Relaxed crystal structures

YCrO4F (C2/m), relaxed in r2SCAN+U:
{"group": "C2/m", "cell": {"a": 9.204, "b": 7.155, "c": 6.626, "beta": 106.63}, "sites": [["Y", "4i", 0.2046, 0, 0.1053], ["Cr", "4i", 0.3499, 0, 0.7225], ["O", "4i", 0.2593, 0, 0.476], ["O", "4i", 0.4697, 0, 0.2463], ["O", "8j", 0.1983, 0.3186, 0.153], ["F", "4i", 0.0142, 0, 0.8197]]}

YCrO4F (P21/c), relaxed in r2SCAN+U:
{"group": "P2_1/c", "cell": {"a": 5.033, "b": 11.94, "c": 6.539, "beta": 110.89}, "sites": [["Y", "4e", 0.138, 0.052, 0.2998], ["Cr", "4e", 0.5735, 0.8557, 0.1256], ["O", "4e", 0.8069, 0.9289, 0.0467], ["O", "4e", 0.2779, 0.8454, 0.9249], ["O", "4e", 0.518, 0.9265, 0.3276], ["O", "4e", 0.6952, 0.7313, 0.2035], ["F", "4e", 0.8971, 0.0969, 0.5043]]}
